Relaxed structures from a DFT study of an adlayer of Cp on Mo(111)

They can include metastable forms and reference structures, such as a clean host or a free molecule. Learned potentials proposed many of the starting structures, and made any amorphous part.

A slab (C20H20Mo84), relaxed in rev-vdW-DF2 with the first 42 atoms held:
124
Lattice="11.7814 0 0 -5.8907 10.203 0 0 0 27.5" pbc="T T F"
Mo 9.257 0.486 6
Mo 1.683 1.943 6
Mo 5.891 3.401 6
Mo -1.683 4.859 6
Mo 2.525 6.316 6
Mo 6.732 7.774 6
Mo -0.841 9.231 6
Mo 6.732 0.972 6.909
Mo -0.841 2.429 6.909
Mo 3.366 3.887 6.909
Mo 7.574 5.344 6.909
Mo 0 6.802 6.909
Mo 4.208 8.26 6.909
Mo -3.366 9.717 6.909
Mo 0 0 7.818
Mo 4.208 1.458 7.818
Mo 8.415 2.915 7.818
Mo 0.842 4.373 7.818
Mo 5.049 5.83 7.818
Mo -2.525 7.288 7.818
Mo 1.683 8.745 7.818
Mo 9.257 0.486 8.727
Mo 1.683 1.943 8.727
Mo 5.891 3.401 8.727
Mo -1.683 4.859 8.727
Mo 2.525 6.316 8.727
Mo 6.732 7.774 8.727
Mo -0.841 9.231 8.727
Mo 6.732 0.972 9.636
Mo -0.841 2.429 9.636
Mo 3.366 3.887 9.636
Mo 7.574 5.344 9.636
Mo 0 6.802 9.636
Mo 4.208 8.26 9.636
Mo -3.366 9.717 9.636
Mo 0 0 10.545
Mo 4.208 1.458 10.545
Mo 8.415 2.915 10.545
Mo 0.842 4.373 10.545
Mo 5.049 5.83 10.545
Mo -2.525 7.288 10.545
Mo 1.683 8.745 10.545
Mo 9.26 0.488 11.475
Mo 1.682 1.948 11.472
Mo 5.893 3.394 11.477
Mo -1.682 4.857 11.472
Mo 2.517 6.306 11.469
Mo 6.734 7.771 11.456
Mo -0.839 9.238 11.466
Mo -0.833 2.434 12.345
Mo -0.002 6.801 12.339
Mo 6.741 0.973 12.386
Mo 3.35 3.876 12.397
Mo 7.578 5.321 12.389
Mo 4.201 8.255 12.386
Mo -3.371 9.725 12.369
Mo 0.004 0.014 13.291
Mo 4.203 1.448 13.31
Mo 8.44 2.915 13.299
Mo 0.81 4.377 13.327
Mo 5.037 5.808 13.258
Mo -2.509 7.292 13.273
Mo 1.687 8.725 13.291
Mo 6.718 7.743 14.104
Mo 9.266 0.465 14.167
Mo 1.688 1.94 14.229
Mo 5.917 3.369 14.221
Mo -1.712 4.873 14.172
Mo 2.491 6.327 14.181
Mo -0.837 9.272 14.159
Mo 3.303 3.863 15.033
Mo 6.743 0.941 15.053
Mo -0.801 2.417 15.083
Mo 7.528 5.356 15.149
Mo 0.008 6.809 15.093
Mo 4.231 8.25 15.106
Mo -3.386 9.707 15.067
Mo 4.978 5.807 15.723
Mo -2.639 7.352 15.747
Mo 1.686 8.729 15.84
Mo 5.931 10.073 15.846
Mo 8.408 2.87 15.869
Mo 0.791 4.435 15.895
Mo 4.219 1.495 15.962
C 10.786 1.57 17.207
C -0.809 3.052 17.296
C 0.049 7.648 17.313
C -4.396 8.49 17.288
C -0.019 6.166 17.42
C 6.508 6.209 17.401
C -4.013 7.006 17.379
C 5.369 7.148 17.444
H -0.857 8.258 17.419
C 5.874 8.551 17.452
H -0.165 0.949 17.654
C 9.415 1.309 17.672
H 5.892 3.345 17.731
H -0.984 5.72 17.65
H 9.011 0.308 17.802
H 0.152 3.387 17.761
C 9.701 3.591 17.822
C 5.138 2.576 17.869
C 3.729 2.79 17.882
H 3.235 3.762 17.855
C 5.378 1.181 18.025
C 1.289 8.063 17.982
H -3.85 9.133 17.982
H 6.354 0.709 18.103
H 2.026 1.351 18.132
C 3.096 1.522 18.06
C 8.84 2.51 18.133
H 6.484 5.339 18.071
C 1.187 5.753 18.128
H 4.534 6.91 18.112
C 4.114 0.532 18.152
H -2.247 4.604 18.176
H -3.322 6.779 18.217
H 5.539 9.116 18.341
H -1.927 9.678 18.347
C 1.943 6.883 18.437
H 1.424 9.035 18.471
H 7.87 2.601 18.629
H 1.355 4.782 18.598
H 2.859 6.877 19.026

A slab (C25H25Mo84), relaxed in rev-vdW-DF2 with the first 42 atoms held:
134
Lattice="11.7814 0 0 -5.8907 10.203 0 0 0 27.5" pbc="T T F"
Mo 9.257 0.486 6
Mo 1.683 1.943 6
Mo 5.891 3.401 6
Mo -1.683 4.859 6
Mo 2.525 6.316 6
Mo 6.732 7.774 6
Mo -0.841 9.231 6
Mo 6.732 0.972 6.909
Mo -0.841 2.429 6.909
Mo 3.366 3.887 6.909
Mo 7.574 5.344 6.909
Mo 0 6.802 6.909
Mo 4.208 8.26 6.909
Mo -3.366 9.717 6.909
Mo 0 0 7.818
Mo 4.208 1.458 7.818
Mo 8.415 2.915 7.818
Mo 0.842 4.373 7.818
Mo 5.049 5.83 7.818
Mo -2.525 7.288 7.818
Mo 1.683 8.745 7.818
Mo 9.257 0.486 8.727
Mo 1.683 1.943 8.727
Mo 5.891 3.401 8.727
Mo -1.683 4.859 8.727
Mo 2.525 6.316 8.727
Mo 6.732 7.774 8.727
Mo -0.841 9.231 8.727
Mo 6.732 0.972 9.636
Mo -0.841 2.429 9.636
Mo 3.366 3.887 9.636
Mo 7.574 5.344 9.636
Mo 0 6.802 9.636
Mo 4.208 8.26 9.636
Mo -3.366 9.717 9.636
Mo 0 0 10.545
Mo 4.208 1.458 10.545
Mo 8.415 2.915 10.545
Mo 0.842 4.373 10.545
Mo 5.049 5.83 10.545
Mo -2.525 7.288 10.545
Mo 1.683 8.745 10.545
Mo 9.261 0.479 11.468
Mo 1.683 1.935 11.476
Mo 5.887 3.404 11.468
Mo -1.684 4.859 11.466
Mo 2.526 6.322 11.476
Mo 6.727 7.765 11.477
Mo -0.848 9.232 11.473
Mo 6.734 0.964 12.323
Mo 3.366 3.883 12.342
Mo 7.562 5.341 12.343
Mo -0.842 2.433 12.375
Mo 0.008 6.801 12.368
Mo 4.208 8.238 12.391
Mo -3.359 9.698 12.398
Mo 4.203 1.471 13.312
Mo 8.401 2.912 13.282
Mo 0.85 4.385 13.288
Mo 5.036 5.814 13.324
Mo -2.531 7.264 13.307
Mo 1.673 8.745 13.307
Mo 5.888 10.191 13.298
Mo 9.292 0.473 14.149
Mo 1.655 1.919 14.162
Mo 5.893 3.4 14.161
Mo -1.688 4.869 14.164
Mo 2.503 6.316 14.197
Mo 6.718 7.755 14.217
Mo -0.845 9.209 14.178
Mo 6.723 0.948 15.035
Mo -0.857 2.446 15.026
Mo -3.363 9.701 15.04
Mo 3.34 3.884 15.09
Mo 7.543 5.335 15.083
Mo -0.025 6.808 15.123
Mo 4.189 8.243 15.06
Mo 4.26 1.417 15.792
Mo 8.504 2.903 15.808
Mo 0.842 4.356 15.825
Mo 4.965 5.817 15.887
Mo -2.516 7.224 15.879
Mo 1.742 8.857 15.873
Mo -5.873 10.196 15.952
C 7.532 0.882 17.137
H 0.251 7.452 17.148
C 8.207 5.519 17.226
H 8.455 1.522 17.292
C 2.612 3.543 17.328
H -1.647 9.277 17.302
C 6.188 1.487 17.377
H 6.126 2.58 17.374
C 3.91 4.249 17.399
H 2.569 2.466 17.528
H -3.021 6.443 17.598
C -0.774 7.235 17.581
H 4.784 3.676 17.691
C 6.819 5.567 17.704
H 6.277 6.524 17.726
H -1.934 4.099 17.845
C 8.772 4.293 17.818
C -1.719 8.317 17.811
C 1.333 0.169 17.918
H 2.406 0.352 17.94
C 1.62 4.439 17.933
H -4.638 8.149 17.871
C -5.174 9.087 17.915
C 0.3 1.142 18.031
C 3.644 5.561 17.98
C 5.201 9.263 18.03
C 1.688 9.867 17.976
C 10.84 0.459 18.108
H 0.425 2.213 18.116
H 4.467 8.465 18.111
H 9.882 0.935 18.274
C 2.274 5.658 18.26
H 2.62 9.411 18.323
C 5.577 0.717 18.434
H 0.716 4.083 18.435
H 4.375 6.217 18.455
C 7.833 3.789 18.748
C 6.663 4.554 18.691
H 1.793 6.514 18.733
C -0.859 6.4 18.753
C 0.5 9.848 18.767
H 4.621 0.947 18.91
H -0.294 5.5 18.946
C -2.354 8.088 19.055
H 5.778 4.379 19.3
H 7.974 2.915 19.386
H -3.113 8.719 19.511
H 0.258 9.08 19.502
C -1.816 6.917 19.624
H -2.134 6.456 20.559

A slab (C25H25Mo84), relaxed in rev-vdW-DF2 with the first 42 atoms held:
134
Lattice="11.7814 0 0 -5.8907 10.203 0 0 0 27.5" pbc="T T F"
Mo 9.257 0.486 6
Mo 1.683 1.943 6
Mo 5.891 3.401 6
Mo -1.683 4.859 6
Mo 2.525 6.316 6
Mo 6.732 7.774 6
Mo -0.841 9.231 6
Mo 6.732 0.972 6.909
Mo -0.841 2.429 6.909
Mo 3.366 3.887 6.909
Mo 7.574 5.344 6.909
Mo 0 6.802 6.909
Mo 4.208 8.26 6.909
Mo -3.366 9.717 6.909
Mo 0 0 7.818
Mo 4.208 1.458 7.818
Mo 8.415 2.915 7.818
Mo 0.842 4.373 7.818
Mo 5.049 5.83 7.818
Mo -2.525 7.288 7.818
Mo 1.683 8.745 7.818
Mo 9.257 0.486 8.727
Mo 1.683 1.943 8.727
Mo 5.891 3.401 8.727
Mo -1.683 4.859 8.727
Mo 2.525 6.316 8.727
Mo 6.732 7.774 8.727
Mo -0.841 9.231 8.727
Mo 6.732 0.972 9.636
Mo -0.841 2.429 9.636
Mo 3.366 3.887 9.636
Mo 7.574 5.344 9.636
Mo 0 6.802 9.636
Mo 4.208 8.26 9.636
Mo -3.366 9.717 9.636
Mo 0 0 10.545
Mo 4.208 1.458 10.545
Mo 8.415 2.915 10.545
Mo 0.842 4.373 10.545
Mo 5.049 5.83 10.545
Mo -2.525 7.288 10.545
Mo 1.683 8.745 10.545
Mo 9.261 0.479 11.468
Mo 1.683 1.935 11.476
Mo 5.887 3.404 11.469
Mo -1.684 4.859 11.466
Mo 2.526 6.321 11.476
Mo 6.727 7.765 11.477
Mo -0.848 9.232 11.473
Mo 6.734 0.964 12.322
Mo 3.366 3.882 12.342
Mo 7.563 5.341 12.343
Mo -0.841 2.433 12.374
Mo 0.008 6.8 12.368
Mo 4.208 8.238 12.391
Mo -3.359 9.698 12.397
Mo 4.203 1.47 13.312
Mo 8.402 2.911 13.283
Mo 0.85 4.384 13.288
Mo 5.036 5.813 13.325
Mo -2.531 7.264 13.307
Mo 1.673 8.743 13.307
Mo 5.888 10.19 13.299
Mo 9.291 0.472 14.149
Mo 1.655 1.919 14.163
Mo 5.893 3.399 14.16
Mo -1.689 4.869 14.165
Mo 2.504 6.315 14.197
Mo 6.718 7.755 14.217
Mo -0.845 9.209 14.178
Mo 6.722 0.946 15.033
Mo -0.857 2.446 15.026
Mo -3.363 9.701 15.04
Mo 3.341 3.883 15.09
Mo 7.545 5.335 15.084
Mo -0.025 6.808 15.123
Mo 4.188 8.242 15.061
Mo 4.26 1.416 15.792
Mo 8.504 2.899 15.807
Mo 0.842 4.355 15.824
Mo 4.963 5.816 15.887
Mo -2.517 7.225 15.879
Mo 1.74 8.855 15.873
Mo -5.874 10.196 15.953
C 7.532 0.879 17.135
H 0.25 7.454 17.148
C 8.203 5.526 17.231
H 8.461 1.51 17.285
C 2.611 3.54 17.329
H -1.653 9.276 17.304
C 6.192 1.495 17.369
H 6.135 2.588 17.359
C 3.91 4.245 17.401
H 2.567 2.463 17.527
H -3.029 6.453 17.601
C -0.775 7.235 17.582
H 4.784 3.672 17.695
C 6.821 5.569 17.722
H 6.267 6.518 17.739
H -1.932 4.103 17.826
C 8.775 4.3 17.814
C -1.722 8.315 17.813
C 1.33 0.166 17.922
H 2.402 0.351 17.945
C 1.62 4.436 17.932
H -4.638 8.147 17.869
C -5.175 9.084 17.915
C 0.295 1.138 18.035
C 3.644 5.558 17.98
C 5.199 9.257 18.029
C 1.677 9.867 17.978
C 10.836 0.453 18.11
H 0.418 2.209 18.122
H 4.465 8.459 18.108
H 9.878 0.927 18.278
C 2.274 5.655 18.259
H 2.605 9.405 18.329
C 5.57 0.731 18.425
H 0.714 4.081 18.432
H 4.374 6.213 18.458
C 7.842 3.785 18.742
C 6.67 4.548 18.698
H 1.793 6.511 18.731
C -0.856 6.401 18.755
C 0.486 9.858 18.764
H 4.616 0.973 18.897
H -0.288 5.503 18.947
C -2.354 8.085 19.059
H 5.788 4.367 19.31
H 7.989 2.905 19.371
H -3.115 8.714 19.516
H 0.237 9.093 19.499
C -1.812 6.916 19.628
H -2.127 6.457 20.564

A slab (C30H30Mo84), relaxed in rev-vdW-DF2 with the first 42 atoms held:
144
Lattice="11.7814 0 0 -5.8907 10.203 0 0 0 27.5" pbc="T T F"
Mo 9.257 0.486 6
Mo 1.683 1.943 6
Mo 5.891 3.401 6
Mo -1.683 4.859 6
Mo 2.525 6.316 6
Mo 6.732 7.774 6
Mo -0.841 9.231 6
Mo 6.732 0.972 6.909
Mo -0.841 2.429 6.909
Mo 3.366 3.887 6.909
Mo 7.574 5.344 6.909
Mo 0 6.802 6.909
Mo 4.208 8.26 6.909
Mo -3.366 9.717 6.909
Mo 0 0 7.818
Mo 4.208 1.458 7.818
Mo 8.415 2.915 7.818
Mo 0.842 4.373 7.818
Mo 5.049 5.83 7.818
Mo -2.525 7.288 7.818
Mo 1.683 8.745 7.818
Mo 9.257 0.486 8.727
Mo 1.683 1.943 8.727
Mo 5.891 3.401 8.727
Mo -1.683 4.859 8.727
Mo 2.525 6.316 8.727
Mo 6.732 7.774 8.727
Mo -0.841 9.231 8.727
Mo 6.732 0.972 9.636
Mo -0.841 2.429 9.636
Mo 3.366 3.887 9.636
Mo 7.574 5.344 9.636
Mo 0 6.802 9.636
Mo 4.208 8.26 9.636
Mo -3.366 9.717 9.636
Mo 0 0 10.545
Mo 4.208 1.458 10.545
Mo 8.415 2.915 10.545
Mo 0.842 4.373 10.545
Mo 5.049 5.83 10.545
Mo -2.525 7.288 10.545
Mo 1.683 8.745 10.545
Mo 9.255 0.474 11.461
Mo 1.692 1.942 11.463
Mo 5.884 3.403 11.471
Mo -1.686 4.861 11.467
Mo 2.515 6.316 11.489
Mo 6.737 7.766 11.463
Mo -0.838 9.238 11.471
Mo 6.72 0.974 12.329
Mo -3.354 9.706 12.326
Mo -0.848 2.421 12.351
Mo 3.357 3.892 12.401
Mo 7.586 5.335 12.376
Mo 0.009 6.796 12.41
Mo 4.196 8.242 12.383
Mo 4.184 1.459 13.304
Mo 8.398 2.883 13.277
Mo 0.822 4.351 13.256
Mo 5.043 5.83 13.268
Mo -2.51 7.315 13.291
Mo 1.667 8.743 13.297
Mo -5.87 10.2 13.265
Mo 9.258 0.48 14.136
Mo 6.741 7.757 14.149
Mo 1.665 1.914 14.157
Mo 5.873 3.436 14.186
Mo -1.724 4.853 14.188
Mo -0.835 9.202 14.206
Mo 2.513 6.311 14.337
Mo 6.657 0.984 15.021
Mo 7.637 5.363 15.021
Mo 4.264 8.336 15.025
Mo -0.9 2.365 15.086
Mo 3.382 3.836 15.099
Mo -3.358 9.713 15.059
Mo -0.075 6.794 15.152
Mo 8.415 2.832 15.841
Mo 0.692 4.213 15.756
Mo 4.241 1.454 15.856
Mo 5.101 5.932 15.858
Mo 1.801 8.841 15.89
Mo -5.828 10.133 15.857
Mo -2.579 7.248 15.96
C 2.981 5.656 16.614
C 1.825 6.667 16.655
C 7.562 0.793 17.055
H 8.511 1.395 17.162
C 3.164 -0.001 17.34
H -0.661 3.037 17.313
C 2.472 4.421 17.27
H 3.786 6.152 17.259
H 2.193 7.555 17.304
C -3.906 9.318 17.281
C 0.721 5.962 17.351
C 6.22 1.373 17.457
H 6.128 2.468 17.497
H 8.899 4.57 17.53
H -1.748 9.748 17.503
H -3.791 8.251 17.565
C 10.143 2.693 17.72
H 3.157 3.711 17.722
H 6.471 7.255 17.687
H 6.587 4.579 17.775
C 1.185 4.69 17.837
H -1.712 5.802 17.859
H -0.021 6.501 17.927
C 1.915 9.84 17.943
C 2.756 1.202 18.016
C 9.037 3.591 17.987
C -4.995 10.036 17.951
C 5.688 6.617 18.08
C 5.792 5.19 18.198
H -0.556 8.221 18.221
H 2.944 9.567 18.205
C 1.406 1.111 18.344
C -2.208 6.683 18.272
H 3.425 1.977 18.39
H 5.985 9.503 18.472
H 0.705 4.128 18.64
C 5.854 0.631 18.653
C -1.452 7.839 18.697
C 10.108 1.709 18.774
H 10.788 0.88 18.903
H 0.851 1.861 18.901
C 0.868 9.836 18.923
C 4.672 7.038 19.003
C 8.36 3.118 19.131
C 4.862 4.772 19.172
C -3.275 6.543 19.238
H 4.346 8.066 19.163
H 4.974 0.837 19.258
H 7.802 5.725 19.289
H 4.714 3.745 19.512
C 9.034 1.981 19.615
H 7.469 3.558 19.573
C 4.181 5.91 19.668
C -2.087 8.404 19.799
H 0.811 9.142 19.761
C -3.215 7.602 20.129
H -1.782 9.307 20.324
H 3.388 5.903 20.415
H 8.736 1.387 20.477
H -3.902 7.775 20.956

A slab (C30H30Mo84), relaxed in rev-vdW-DF2 with the first 42 atoms held:
144
Lattice="11.7814 0 0 -5.8907 10.203 0 0 0 27.5" pbc="T T F"
Mo 9.257 0.486 6
Mo 1.683 1.943 6
Mo 5.891 3.401 6
Mo -1.683 4.859 6
Mo 2.525 6.316 6
Mo 6.732 7.774 6
Mo -0.841 9.231 6
Mo 6.732 0.972 6.909
Mo -0.841 2.429 6.909
Mo 3.366 3.887 6.909
Mo 7.574 5.344 6.909
Mo 0 6.802 6.909
Mo 4.208 8.26 6.909
Mo -3.366 9.717 6.909
Mo 0 0 7.818
Mo 4.208 1.458 7.818
Mo 8.415 2.915 7.818
Mo 0.842 4.373 7.818
Mo 5.049 5.83 7.818
Mo -2.525 7.288 7.818
Mo 1.683 8.745 7.818
Mo 9.257 0.486 8.727
Mo 1.683 1.943 8.727
Mo 5.891 3.401 8.727
Mo -1.683 4.859 8.727
Mo 2.525 6.316 8.727
Mo 6.732 7.774 8.727
Mo -0.841 9.231 8.727
Mo 6.732 0.972 9.636
Mo -0.841 2.429 9.636
Mo 3.366 3.887 9.636
Mo 7.574 5.344 9.636
Mo 0 6.802 9.636
Mo 4.208 8.26 9.636
Mo -3.366 9.717 9.636
Mo 0 0 10.545
Mo 4.208 1.458 10.545
Mo 8.415 2.915 10.545
Mo 0.842 4.373 10.545
Mo 5.049 5.83 10.545
Mo -2.525 7.288 10.545
Mo 1.683 8.745 10.545
Mo 9.263 0.495 11.476
Mo 1.679 1.945 11.476
Mo 5.9 3.402 11.473
Mo -1.684 4.848 11.48
Mo 2.519 6.311 11.473
Mo 6.727 7.774 11.463
Mo -0.845 9.227 11.457
Mo 6.744 0.981 12.323
Mo -0.851 2.438 12.384
Mo 3.374 3.882 12.385
Mo 7.57 5.345 12.352
Mo -0.009 6.795 12.367
Mo 4.207 8.264 12.386
Mo -3.373 9.712 12.364
Mo 11.77 0.004 13.29
Mo 4.215 1.459 13.277
Mo 8.425 2.917 13.337
Mo 0.828 4.353 13.312
Mo 5.054 5.819 13.275
Mo -2.543 7.265 13.281
Mo 1.67 8.756 13.27
Mo 2.528 6.318 14.147
Mo -0.862 9.205 14.112
Mo 9.272 0.504 14.223
Mo 1.683 1.948 14.178
Mo 5.891 3.415 14.2
Mo -1.699 4.861 14.22
Mo 6.727 7.775 14.179
Mo 6.722 0.963 15.011
Mo -0.034 6.822 15.046
Mo 4.181 8.229 15.034
Mo -3.338 9.69 15.004
Mo -0.835 2.407 15.112
Mo 3.39 3.868 15.072
Mo 7.537 5.377 15.075
Mo 4.238 1.266 15.823
Mo 1.558 8.778 15.808
Mo 0.913 4.493 15.892
Mo 4.983 5.933 15.886
Mo -2.545 7.352 15.908
Mo -5.82 10.185 15.9
Mo 8.399 3.027 15.973
H 2.674 6.714 16.834
H 6.978 1.4 16.914
H 1.998 1.94 17.113
C 6.249 0.533 17.163
H -0.607 2.632 17.223
H 7.246 5.608 17.163
C 2.065 5.93 17.277
C -0.206 1.601 17.381
C 7.688 4.606 17.376
C 1.197 1.29 17.452
H -4.231 7.887 17.497
H 5.903 3.304 17.648
H 3.549 4.269 17.613
C 2.507 4.608 17.599
H -1.972 5.185 17.622
C 0.695 6.043 17.625
H 0.119 6.967 17.614
H -1.557 8.401 17.596
C 6.964 3.448 17.794
C 9.047 4.435 17.774
H 5.914 6.883 17.807
H 2.151 9.58 17.859
C 1.048 9.676 17.907
C 1.341 0.02 18.032
C 10.869 0.495 17.975
C 5.069 0.874 17.968
H 4.55 1.858 17.966
H 9.796 0.452 18.128
H 3.73 8.344 18.128
C 4.965 6.467 18.193
C -3.521 7.477 18.228
C -2.083 7.589 18.153
C 1.443 3.989 18.324
C 0.332 4.836 18.313
H -3.606 9.741 18.263
C 9.151 3.194 18.435
C 5.939 9.729 18.353
C 7.875 2.59 18.461
C 3.962 7.417 18.648
H 10.034 2.783 18.912
H 1.501 3.045 18.85
H -0.591 4.671 18.853
H 5.733 8.794 18.861
H 7.634 1.649 18.95
C 5.108 0.087 19.149
C 0.349 9.474 19.123
C 4.98 5.431 19.221
H 5.69 4.615 19.297
C -1.578 7.087 19.398
C -3.853 6.912 19.461
H -0.537 7.035 19.694
H 6.929 6.677 19.816
C 3.351 6.932 19.787
H 4.368 0.116 19.947
H 0.658 8.802 19.92
C 3.99 5.702 20.145
C -2.652 6.676 20.176
H 2.525 7.399 20.323
H 3.749 5.09 21.013
H -2.585 6.213 21.16

A slab (C30H30Mo84), relaxed in rev-vdW-DF2 with the first 42 atoms held:
144
Lattice="11.7814 0 0 -5.8907 10.203 0 0 0 27.5" pbc="T T F"
Mo 9.257 0.486 6
Mo 1.683 1.943 6
Mo 5.891 3.401 6
Mo -1.683 4.859 6
Mo 2.525 6.316 6
Mo 6.732 7.774 6
Mo -0.841 9.231 6
Mo 6.732 0.972 6.909
Mo -0.841 2.429 6.909
Mo 3.366 3.887 6.909
Mo 7.574 5.344 6.909
Mo 0 6.802 6.909
Mo 4.208 8.26 6.909
Mo -3.366 9.717 6.909
Mo 0 0 7.818
Mo 4.208 1.458 7.818
Mo 8.415 2.915 7.818
Mo 0.842 4.373 7.818
Mo 5.049 5.83 7.818
Mo -2.525 7.288 7.818
Mo 1.683 8.745 7.818
Mo 9.257 0.486 8.727
Mo 1.683 1.943 8.727
Mo 5.891 3.401 8.727
Mo -1.683 4.859 8.727
Mo 2.525 6.316 8.727
Mo 6.732 7.774 8.727
Mo -0.841 9.231 8.727
Mo 6.732 0.972 9.636
Mo -0.841 2.429 9.636
Mo 3.366 3.887 9.636
Mo 7.574 5.344 9.636
Mo 0 6.802 9.636
Mo 4.208 8.26 9.636
Mo -3.366 9.717 9.636
Mo 0 0 10.545
Mo 4.208 1.458 10.545
Mo 8.415 2.915 10.545
Mo 0.842 4.373 10.545
Mo 5.049 5.83 10.545
Mo -2.525 7.288 10.545
Mo 1.683 8.745 10.545
Mo 9.253 0.474 11.459
Mo 1.695 1.939 11.464
Mo 5.879 3.4 11.474
Mo -1.69 4.865 11.464
Mo 2.516 6.319 11.489
Mo 6.737 7.762 11.465
Mo -0.835 9.24 11.473
Mo 6.716 0.977 12.334
Mo -0.851 2.421 12.348
Mo -3.351 9.7 12.341
Mo 3.361 3.886 12.406
Mo 7.578 5.337 12.377
Mo 0.009 6.801 12.401
Mo 4.197 8.24 12.385
Mo 0.829 4.365 13.242
Mo 4.188 1.451 13.321
Mo 8.379 2.889 13.264
Mo 5.042 5.826 13.272
Mo -2.513 7.321 13.29
Mo 1.667 8.753 13.299
Mo -5.862 10.183 13.256
Mo 9.253 0.489 14.128
Mo 1.682 1.902 14.154
Mo 5.875 3.428 14.213
Mo -1.727 4.861 14.165
Mo 6.751 7.752 14.17
Mo -0.83 9.206 14.213
Mo 2.515 6.312 14.327
Mo -0.882 2.381 14.976
Mo 7.641 5.36 15.034
Mo 4.257 8.338 15.022
Mo 6.683 0.999 15.052
Mo 3.368 3.834 15.111
Mo -0.081 6.798 15.138
Mo -3.365 9.703 15.108
Mo 0.673 4.187 15.734
Mo 0.035 0.006 15.825
Mo 4.222 1.443 15.88
Mo 8.472 2.851 15.866
Mo 5.074 5.931 15.852
Mo 1.829 8.858 15.892
Mo -2.534 7.212 15.969
C 2.93 5.681 16.62
C 1.776 6.692 16.652
C 7.639 0.856 17.078
H 3.741 6.193 17.235
H 8.534 1.539 17.274
C 2.428 4.454 17.291
C 0.651 5.973 17.309
H 2.144 7.566 17.321
H -1.369 4.066 17.365
C -4.11 9.506 17.385
C -2.79 10.169 17.377
C 6.237 1.268 17.459
H 6.035 2.344 17.54
H 6.703 6.698 17.624
H -4.181 8.446 17.649
H -1.912 9.569 17.61
H 3.105 3.746 17.754
C 1.12 4.71 17.814
H 7.87 4.737 17.827
C 2.908 1.29 17.936
C 9.691 3.431 17.88
H -2.018 5.837 17.886
H -0.117 6.487 17.878
C 2.082 9.887 17.916
C 0.842 0.258 17.959
C 5.717 6.433 18.015
C 8.349 3.833 18.191
H -0.6 8.158 18.212
H 3.121 9.672 18.179
C 1.553 1.446 18.252
H 5.886 4.208 18.328
C -2.394 6.774 18.326
H 3.691 1.922 18.367
H 4.869 8.455 18.498
H 5.801 10.179 18.458
C 5.9 0.423 18.587
H 0.616 4.17 18.613
C 5.383 5.141 18.555
C 4.847 7.383 18.662
C -1.48 7.823 18.748
H 1.133 2.311 18.753
C 10.047 2.413 18.826
C 1.004 9.713 18.845
H -0.787 1.895 18.866
H 4.985 0.508 19.166
C 7.925 3.07 19.304
C -3.379 6.692 19.392
C 4.346 5.315 19.48
H 7.63 5.942 19.497
C 4.014 6.693 19.545
H 0.988 8.964 19.637
C 8.971 2.209 19.69
H 6.958 3.14 19.799
C -1.952 8.385 19.927
H 3.868 4.524 20.059
H 3.239 7.133 20.172
C -3.126 7.684 20.32
H 8.928 1.482 20.5
H -1.503 9.212 20.474
H -3.71 7.871 21.22
